Relaxed surfaces of SPK5 (P63/mmc)

Miller indices refer to the conventional cell with roughly a = 5.4 Å, c = 18.7 Å. A slab's termination, or an adsorbate's site, needn't be the most stable one. Unless it was free, the lattice is the bulk crystal's, which may come from another functional.

A (10-10) slab (20 K, 4 P and 4 S atoms), relaxed in r2SCAN+rVV10 with the first 20 atoms held:
28
Lattice="5.4523 0 0 0 18.6329 0 0 0 26.5777" pbc="T T F"
S 2.726 0 10.928
K 2.726 3.05 10.928
K 2.726 6.267 10.928
S 2.726 9.316 10.928
K 2.726 12.366 10.928
K 2.726 15.583 10.928
K 0 1.097 12.502
P 0 4.658 12.502
K 0 8.219 12.502
K 0 13.975 12.502
K 2.726 4.658 14.076
K 2.726 10.414 14.076
P 2.726 13.975 14.076
K 2.726 17.536 14.076
S 0 0 15.65
K 0 3.05 15.65
K 0 6.267 15.65
S 0 9.316 15.65
K 0 12.366 15.65
K 0 15.583 15.65
K 2.726 13.975 7.569
P 0 13.975 9.356
K 0 10.435 9.457
K 0 17.514 9.457
K 2.726 1.119 17.121
K 2.726 8.198 17.121
P 2.726 4.658 17.222
K 0 4.658 19.009

A (10-10) slab with H added as an adsorbate (1 H, 20 K, 4 P and 4 S atoms, net moment 0.3 μB), relaxed in r2SCAN+rVV10 with the first 18 atoms held:
29
Lattice="5.4523 0 0 0 18.6329 0 0 0 26.5777" pbc="T T F"
K 2.726 13.975 6.319
P 0 13.975 8.106
K 0 10.435 8.207
K 0 17.514 8.207
S 2.726 0 9.678
K 2.726 3.05 9.678
K 2.726 6.267 9.678
S 2.726 9.316 9.678
K 2.726 12.366 9.678
K 2.726 15.583 9.678
K 0 1.097 11.252
P 0 4.658 11.252
K 0 8.219 11.252
K 0 13.975 11.252
K 2.726 4.658 12.826
K 2.726 10.414 12.826
P 2.726 13.975 12.826
K 2.726 17.536 12.826
S -0.001 0.033 14.328
S 5.452 9.289 14.315
K 5.452 3.011 14.384
K 0 6.316 14.355
K 0 12.326 14.438
K 0 15.622 14.44
K 2.725 0.769 15.916
P 2.722 4.717 15.881
K 2.725 8.473 15.893
H 2.745 4.727 17.314
K 5.449 4.681 17.861

A (10-10) slab (20 K, 4 P and 4 S atoms), relaxed in r2SCAN+rVV10 with the first 18 atoms held:
28
Lattice="5.4523 0 0 0 18.6329 0 0 0 26.5777" pbc="T T F"
K 2.726 13.975 6.319
P 0 13.975 8.106
K 0 10.435 8.207
K 0 17.514 8.207
S 2.726 0 9.678
K 2.726 3.05 9.678
K 2.726 6.267 9.678
S 2.726 9.316 9.678
K 2.726 12.366 9.678
K 2.726 15.583 9.678
K 0 1.097 11.252
P 0 4.658 11.252
K 0 8.219 11.252
K 0 13.975 11.252
K 2.726 4.658 12.826
K 2.726 10.414 12.826
P 2.726 13.975 12.826
K 2.726 17.536 12.826
S 0 0.056 14.283
S 0 9.26 14.283
K 0 3.077 14.408
K 0 6.236 14.401
K 0 12.293 14.425
K 0 15.653 14.428
K 2.726 1.166 15.81
K 2.726 8.149 15.805
P 2.726 4.66 15.975
K 0 4.657 17.772
